Relaxed point defects in Nb7Ru6B8 (Pm)

Each is one defect in a periodic cell, named by the atoms that it adds and removes. Nearby atoms may have rearranged, and its site needn't be the most stable one. Unless it was free, the lattice is the bulk crystal's, which may come from another functional.

One Nb vacancy (B24Nb20Ru18, net moment 0.8 μB), relaxed in r2SCAN:
62
Lattice="0 9.3838 0 -4.7995 0 8.2229 4.8394 0 8.246" pbc="T T T"
B -0.437 1.564 1.803
B -0.443 4.674 1.821
B -0.443 7.837 1.821
Nb 0.952 0.036 3.028
Nb 0.952 3.092 3.028
Nb 0.897 6.256 2.993
Ru -0.92 4.666 4.238
Ru -0.92 7.846 4.238
Ru -0.944 1.564 4.257
Ru 1.617 1.564 5.3
Ru 1.632 4.685 5.307
Ru 1.632 7.827 5.307
B 0.026 6.256 5.541
B 0.017 3.131 5.566
B 0.017 9.381 5.566
Nb -2.573 0.005 5.995
Nb -2.573 3.123 5.995
Nb -2.584 6.256 5.988
Ru -0.553 1.564 7.019
B 3.453 1.564 6.98
Ru -0.525 4.703 6.997
B 3.463 4.677 6.967
Ru -0.525 7.809 6.997
B 3.463 7.835 6.967
Nb 1.751 6.256 7.543
Nb 1.737 0.016 7.566
Nb 1.737 3.112 7.566
B -3.044 1.564 7.706
B -3.019 4.664 7.706
B -3.019 7.848 7.706
Nb 4.798 0.007 8.243
Nb 4.798 3.121 8.243
Nb 4.797 6.256 8.256
B 3.065 1.564 8.775
B 3.062 4.687 8.777
Ru -2.053 6.256 8.821
B 3.062 7.825 8.777
Ru -2.028 0.033 8.871
Ru -2.028 3.095 8.871
B -3.466 1.564 9.499
Ru 0.485 1.564 9.531
B -3.461 4.677 9.498
Ru 0.612 4.688 9.515
B -3.461 7.835 9.498
Ru 0.612 7.824 9.515
Nb 2.64 0.013 10.528
Nb 2.64 3.115 10.528
Nb 2.642 6.256 10.532
B 0.116 0.061 11.075
B 0.116 3.067 11.075
Nb -1.55 4.685 11.053
B 0.176 6.256 11.114
Nb -1.55 7.827 11.053
Ru 1.075 1.564 12.299
Ru 1.101 4.673 12.305
Ru 1.101 7.839 12.305
Nb -0.882 0.029 13.421
Nb -0.882 3.099 13.421
Nb -0.857 6.256 13.461
B 0.485 4.679 14.646
B 0.485 7.832 14.646
B 0.481 1.564 14.654
